Relaxed structures: Fd-3m LaPt2(100) on Fm-3m CaO(100)

2 cells of LaPt2(100) on 5 of CaO(100), with [010] along [01-3]; the film is strained by −2.9% and −2.9% in the plane and +3.8% along its normal. The learned potential PET-MAD placed the film on the substrate, for up to three pairs of terminations. DFT then relaxed up to 6 Å on each side of the interface, with the rest of the substrate held and the rest of the film rigid, and the same atoms of each slab alone.

The interface (40 Ca, 12 La, 40 O and 24 Pt atoms), relaxed in r2SCAN+rVV10:
116
Lattice="3.3892 6.7783 0 -6.7783 3.3892 0 0 0 44.8" pbc="T T F"
Ca -1.694 1.692 7.143
Ca -5.083 5.081 7.143
Ca -1.694 5.081 7.143
Ca 1.696 5.081 7.143
Ca -1.694 8.47 7.143
O -3.39 3.386 7.173
O -0.001 3.386 7.173
O -3.39 6.775 7.173
O -0.001 6.775 7.173
O 3.389 6.775 7.173
O -1.695 1.694 9.518
Ca -6.778 3.388 9.508
Ca -3.389 3.388 9.508
Ca 0.001 3.388 9.508
O -5.085 5.084 9.518
O -1.695 5.084 9.518
O 1.694 5.084 9.518
Ca -3.389 6.777 9.508
Ca 0.001 6.777 9.508
O -1.695 8.473 9.518
O 0 0 11.9
Ca -1.695 1.695 11.9
O -3.389 3.389 11.9
O 0 3.389 11.9
Ca -5.084 5.084 11.9
Ca -1.695 5.084 11.9
Ca 1.695 5.084 11.9
O -3.389 6.778 11.9
O 0 6.778 11.9
Ca -1.695 8.473 11.9
Ca 0 0 14.297
O -1.695 1.695 14.297
Ca -3.389 3.389 14.297
Ca 0 3.389 14.297
O -5.084 5.084 14.297
O -1.695 5.084 14.297
O 1.695 5.084 14.297
Ca -3.389 6.778 14.297
Ca 0 6.778 14.297
O -1.695 8.473 14.297
O 0 0 16.693
Ca -1.695 1.695 16.693
O -3.389 3.389 16.693
O 0 3.389 16.693
Ca -5.084 5.084 16.693
Ca -1.695 5.084 16.693
Ca 1.695 5.084 16.693
O -3.389 6.778 16.693
O 0 6.778 16.693
Ca -1.695 8.473 16.693
Ca 0 0 19.09
O -1.695 1.695 19.09
Ca -3.389 3.389 19.09
Ca 0 3.389 19.09
O -5.084 5.084 19.09
O -1.695 5.084 19.09
O 1.695 5.084 19.09
Ca -3.389 6.778 19.09
Ca 0 6.778 19.09
O -1.695 8.473 19.09
Ca -1.694 1.696 21.441
O -3.372 3.406 21.463
O 0.019 3.444 21.526
Ca -5.065 5.101 21.451
Ca -1.69 5.072 21.502
Ca 1.693 5.097 21.499
O -0.015 6.725 21.526
O -3.388 6.78 21.505
O 3.374 6.763 21.462
Ca -1.709 8.457 21.451
O -1.693 1.695 23.631
O -5.033 5.081 23.691
O -1.74 8.479 23.692
Ca -3.459 3.293 23.835
Ca -6.704 3.489 23.827
Ca 0.026 3.256 23.973
Ca -3.386 6.78 23.982
Ca -0.02 6.912 23.975
O -1.691 4.943 24.278
O 1.704 5.23 24.286
La -2.019 4.54 26.623
La 2.059 5.641 26.625
Pt -2.981 1.51 26.739
Pt -0.356 1.898 26.745
Pt -4.543 6.071 26.756
Pt -2.182 7.502 26.75
Pt 0.439 3.825 28.582
Pt -0.385 6.357 28.576
Pt -5.517 4.633 28.799
Pt -1.207 8.939 28.797
La -1.668 1.702 29.394
La -3.36 6.787 29.377
Pt -1.238 4.667 30.638
Pt 1.294 5.52 30.637
Pt -3.8 3.841 30.736
Pt -2.92 9.731 30.737
La 0.879 2.567 31.588
La -0.82 7.612 31.589
Pt -2.087 2.964 32.647
Pt -3.781 8.048 32.647
Pt -2.935 5.506 32.659
Pt 2.149 7.201 32.659
La -5.057 3.394 33.649
La 0.027 5.088 33.649
Pt -0.405 2.123 34.694
Pt -4.626 6.36 34.691
Pt -2.1 7.207 34.694
Pt 0.457 8.055 34.691
La -2.516 4.237 35.663
La 2.568 5.932 35.663
Pt 0.451 3.846 36.671
Pt -5.467 4.622 36.652
Pt -0.383 6.316 36.652
Pt -1.244 8.93 36.671
La -1.666 1.696 37.66
La -3.36 6.779 37.66

The strained slab of Fd-3m LaPt2(100) alone (12 La and 24 Pt atoms), relaxed in r2SCAN+rVV10:
36
Lattice="3.3892 6.7783 0 -6.7783 3.3892 0 0 0 24" pbc="T T F"
Pt -0.401 2.113 6.567
Pt -4.617 6.359 6.564
Pt -2.101 7.214 6.568
Pt 0.462 8.068 6.564
La -2.478 4.257 6.807
La 2.534 5.928 6.799
Pt 0.454 3.826 8.473
Pt -5.47 4.659 8.483
Pt -0.388 6.355 8.47
Pt -1.239 8.911 8.486
La -1.661 1.702 9.277
La -3.356 6.788 9.277
Pt -1.231 4.672 10.447
Pt 1.298 5.514 10.446
Pt -3.785 3.82 10.451
Pt -2.925 9.756 10.453
La 0.883 2.548 11.405
La -0.812 7.633 11.405
Pt -2.081 2.965 12.429
Pt -2.929 5.508 12.441
Pt 2.155 7.202 12.441
Pt -3.776 8.049 12.429
La -5.051 3.395 13.431
La 0.032 5.09 13.431
Pt -0.4 2.125 14.476
Pt -4.621 6.361 14.473
Pt -2.094 7.208 14.476
Pt 0.463 8.056 14.473
La -2.51 4.239 15.445
La 2.573 5.933 15.445
Pt -5.462 4.623 16.433
Pt -0.378 6.317 16.433
Pt 0.456 3.848 16.453
Pt -1.239 8.931 16.453
La -1.661 1.697 17.442
La -3.355 6.781 17.442

The interface (40 Ca, 12 La, 40 O and 24 Pt atoms), relaxed in r2SCAN+rVV10:
116
Lattice="3.3892 6.7783 0 -6.7783 3.3892 0 0 0 44.8" pbc="T T F"
Ca -1.694 1.692 7.142
Ca -5.083 5.081 7.142
Ca -1.694 5.081 7.142
Ca 1.696 5.081 7.142
Ca -1.694 8.47 7.142
O -3.39 3.386 7.173
O -0.001 3.386 7.173
O -3.39 6.775 7.173
O -0.001 6.775 7.173
O 3.389 6.775 7.173
O -1.695 1.694 9.518
Ca -6.778 3.388 9.508
Ca -3.389 3.388 9.508
Ca 0.001 3.388 9.508
O -5.085 5.084 9.518
O -1.695 5.084 9.518
O 1.694 5.084 9.518
Ca -3.389 6.777 9.508
Ca 0.001 6.777 9.508
O -1.695 8.473 9.518
O 0 0 11.9
Ca -1.695 1.695 11.9
O -3.389 3.389 11.9
O 0 3.389 11.9
Ca -5.084 5.084 11.9
Ca -1.695 5.084 11.9
Ca 1.695 5.084 11.9
O -3.389 6.778 11.9
O 0 6.778 11.9
Ca -1.695 8.473 11.9
Ca 0 0 14.296
O -1.695 1.695 14.296
Ca -3.389 3.389 14.296
Ca 0 3.389 14.296
O -5.084 5.084 14.296
O -1.695 5.084 14.296
O 1.695 5.084 14.296
Ca -3.389 6.778 14.296
Ca 0 6.778 14.296
O -1.695 8.473 14.296
O 0 0 16.693
Ca -1.695 1.695 16.693
O -3.389 3.389 16.693
O 0 3.389 16.693
Ca -5.084 5.084 16.693
Ca -1.695 5.084 16.693
Ca 1.695 5.084 16.693
O -3.389 6.778 16.693
O 0 6.778 16.693
Ca -1.695 8.473 16.693
Ca 0 0 19.09
O -1.695 1.695 19.09
Ca -3.389 3.389 19.09
Ca 0 3.389 19.09
O -5.084 5.084 19.09
O -1.695 5.084 19.09
O 1.695 5.084 19.09
Ca -3.389 6.778 19.09
Ca 0 6.778 19.09
O -1.695 8.473 19.09
O 0.011 6.778 21.448
Ca -1.711 8.49 21.436
O -0.009 0.015 21.493
Ca -1.679 1.695 21.459
O -3.388 3.396 21.467
O 0.049 3.372 21.522
Ca -5.062 5.087 21.513
Ca -1.701 5.083 21.453
Ca 1.683 5.083 21.512
O -3.434 6.787 21.509
O -1.692 5.048 23.666
O -1.711 8.55 23.66
O -1.664 1.652 23.75
Ca -0.134 6.871 23.793
Ca -3.304 3.334 23.873
Ca -3.365 10.139 23.888
Ca -0.062 3.423 23.955
Ca -3.293 6.791 23.983
O 1.609 5.138 24.12
O -4.97 5.034 24.171
Pt -1.315 1.706 26.034
La 1.114 5.743 26.488
Pt -1.736 6.826 26.456
La -4.909 4.77 26.62
Pt 0.007 3.259 27.872
Pt -4.126 7.423 28.023
Pt -1.899 8.914 28.035
Pt -2.659 2.692 28.093
La -1.98 5.481 28.785
La -0.55 0.563 29.071
Pt 0.782 5.196 29.908
Pt -4.309 3.543 30.063
Pt -5.218 6.036 30.136
Pt -0.135 7.749 30.087
La -3.039 8.079 30.952
La -1.39 3.09 31.064
Pt -6.014 4.289 32.045
Pt -3.473 5.136 32.042
Pt -0.93 5.984 32.045
Pt 1.611 6.83 32.042
La -3.895 2.162 33.065
La 1.189 3.856 33.065
Pt -0.937 1.761 34.059
Pt -1.79 4.311 34.057
Pt -2.631 6.845 34.059
Pt -3.484 9.394 34.057
La -4.734 4.681 35.109
La 0.349 6.375 35.109
Pt -0.094 3.51 36.041
Pt -1.788 8.594 36.041
Pt -2.651 2.653 36.05
Pt -4.346 7.736 36.05
La -0.436 0.243 37.405
La -2.131 5.326 37.405
Pt -5.076 5.695 37.682
Pt 0.008 7.39 37.682

The strained slab of Fd-3m LaPt2(100) alone (12 La and 24 Pt atoms), relaxed in r2SCAN+rVV10:
36
Lattice="3.3892 6.7783 0 -6.7783 3.3892 0 0 0 25.6" pbc="T T F"
Pt -0.805 1.481 7.195
Pt -2.5 6.566 7.195
La -4.626 4.471 7.445
La 0.457 6.165 7.444
Pt -2.614 2.712 8.796
Pt -0.095 3.554 8.794
Pt -4.308 7.795 8.796
Pt -1.789 8.638 8.794
La -0.466 0.466 9.761
La -2.16 5.55 9.761
Pt -5.126 5.971 10.732
Pt -0.042 7.666 10.732
Pt -4.279 3.432 10.828
Pt 0.805 5.127 10.828
La -1.323 3.038 11.804
La -3.017 8.122 11.804
Pt -5.983 4.316 12.796
Pt -3.442 5.163 12.794
Pt -0.899 6.011 12.796
Pt 1.642 6.857 12.794
La -3.864 2.189 13.816
La 1.22 3.884 13.816
Pt -0.906 1.789 14.811
Pt -1.759 4.338 14.808
Pt -2.601 6.873 14.811
Pt -3.453 9.422 14.808
La -4.704 4.708 15.861
La 0.38 6.402 15.861
Pt -2.62 2.68 16.802
Pt -0.063 3.538 16.793
Pt -4.315 7.764 16.802
Pt -1.757 8.621 16.793
La -0.405 0.27 18.157
La -2.1 5.354 18.157
Pt -5.045 5.723 18.433
Pt 0.039 7.417 18.433

The interface (40 Ca, 12 La, 40 O and 24 Pt atoms), relaxed in r2SCAN+rVV10:
116
Lattice="3.3892 6.7783 0 -6.7783 3.3892 0 0 0 43.2" pbc="T T F"
Ca -1.694 1.692 6.508
O -3.39 3.386 6.539
O -0.001 3.386 6.539
Ca -5.083 5.081 6.508
Ca -1.694 5.081 6.508
Ca 1.696 5.081 6.508
O -3.39 6.775 6.539
O -0.001 6.775 6.539
O 3.389 6.775 6.539
Ca -1.694 8.47 6.508
O -1.695 1.694 8.884
Ca -6.778 3.388 8.874
Ca -3.389 3.388 8.874
Ca 0.001 3.388 8.874
O -5.085 5.084 8.884
O -1.695 5.084 8.884
O 1.694 5.084 8.884
Ca -3.389 6.777 8.874
Ca 0.001 6.777 8.874
O -1.695 8.473 8.884
O 0 0 11.266
Ca -1.695 1.695 11.266
O -3.389 3.389 11.266
O 0 3.389 11.266
Ca -5.084 5.084 11.266
Ca -1.695 5.084 11.266
Ca 1.695 5.084 11.266
O -3.389 6.778 11.266
O 0 6.778 11.266
Ca -1.695 8.473 11.266
Ca 0 0 13.662
O -1.695 1.695 13.662
Ca -3.389 3.389 13.662
Ca 0 3.389 13.662
O -5.084 5.084 13.662
O -1.695 5.084 13.662
O 1.695 5.084 13.662
Ca -3.389 6.778 13.662
Ca 0 6.778 13.662
O -1.695 8.473 13.662
O 0 0 16.059
Ca -1.695 1.695 16.059
O -3.389 3.389 16.059
O 0 3.389 16.059
Ca -5.084 5.084 16.059
Ca -1.695 5.084 16.059
Ca 1.695 5.084 16.059
O -3.389 6.778 16.059
O 0 6.778 16.059
Ca -1.695 8.473 16.059
Ca 0 0 18.455
O -1.695 1.695 18.455
Ca -3.389 3.389 18.455
Ca 0 3.389 18.455
O -5.084 5.084 18.455
O -1.695 5.084 18.455
O 1.695 5.084 18.455
Ca -3.389 6.778 18.455
Ca 0 6.778 18.455
O -1.695 8.473 18.455
Ca -1.705 1.649 20.797
O -3.406 3.386 20.818
O 0.015 3.39 20.812
Ca -5.087 5.08 20.839
Ca -1.685 5.124 20.788
Ca 1.726 5.071 20.891
O -3.379 6.815 20.899
O 0.002 6.776 20.876
Ca -1.721 8.488 20.895
O -3.398 10.129 20.893
O -1.754 1.7 23.047
O -1.639 5.077 23.028
Ca -0.097 3.293 23.077
Ca -3.299 3.491 23.092
O -5.088 5.089 23.122
Ca 0.005 6.766 23.277
Ca -0.058 0.152 23.514
O 1.626 4.982 23.511
Ca -3.324 6.63 23.459
O -1.621 8.555 23.514
La 1.129 4.498 25.811
La -1.074 8.973 25.817
Pt -1.287 6.219 26.745
Pt 0.482 0.964 26.759
Pt -3.797 5.543 26.763
Pt 1.341 7.165 26.766
La -1.653 3.274 27.654
La -3.351 8.335 28.098
Pt 1.181 2.83 28.712
Pt -4.532 3.75 28.761
Pt 0.434 5.406 28.8
Pt -0.386 7.953 28.785
La -0.829 0.795 29.857
La -2.491 5.731 29.861
Pt -2.935 2.838 30.822
Pt -0.394 3.697 30.814
Pt 2.144 4.515 30.823
Pt -2.086 8.802 30.826
La -5.053 4.968 31.852
La 0.031 6.662 31.852
Pt -1.244 2 32.821
Pt -2.088 4.534 32.831
Pt 2.996 6.229 32.831
Pt -2.938 7.083 32.821
La -4.211 2.427 33.984
La 0.873 4.121 33.984
Pt 0.444 1.153 34.783
Pt -3.768 5.397 34.79
Pt -1.25 6.237 34.783
Pt 1.316 7.092 34.79
La -1.675 3.278 36.485
La -3.37 8.362 36.485
Pt 1.285 2.895 36.702
Pt -4.627 3.672 36.709
Pt 0.457 5.367 36.709
Pt -0.41 7.979 36.702

The strained slab of Fd-3m LaPt2(100) alone (12 La and 24 Pt atoms), relaxed in r2SCAN+rVV10:
36
Lattice="3.3892 6.7783 0 -6.7783 3.3892 0 0 0 25.6" pbc="T T F"
La -0.43 5.973 6.687
La -4.475 2.595 8.08
Pt 1.101 7.229 8.678
La -4.412 7.924 8.799
Pt -3.715 5.11 9.039
Pt -1.502 6.527 9.024
Pt 0.317 0.843 9.08
La -1.389 3.299 9.725
Pt 1.27 2.862 10.943
Pt 0.386 5.428 10.911
Pt -0.261 8.069 10.938
Pt -4.636 3.718 11.134
La -0.775 0.475 11.778
La -2.585 6.009 11.787
Pt -0.414 3.699 12.948
Pt -2.888 2.851 12.993
Pt 2.143 4.538 12.972
Pt -2.022 8.723 13.035
La -5.05 4.961 13.987
La 0.034 6.656 13.987
Pt -1.241 1.993 14.955
Pt -2.085 4.527 14.966
Pt 2.999 6.222 14.966
Pt -2.935 7.077 14.955
La -4.209 2.42 16.119
La 0.875 4.115 16.119
Pt 0.447 1.147 16.918
Pt -3.765 5.39 16.925
Pt -1.248 6.231 16.918
Pt 1.318 7.085 16.925
La -1.673 3.272 18.619
La -3.367 8.355 18.619
Pt 1.288 2.888 18.836
Pt -4.624 3.666 18.844
Pt 0.46 5.36 18.844
Pt -0.407 7.972 18.836
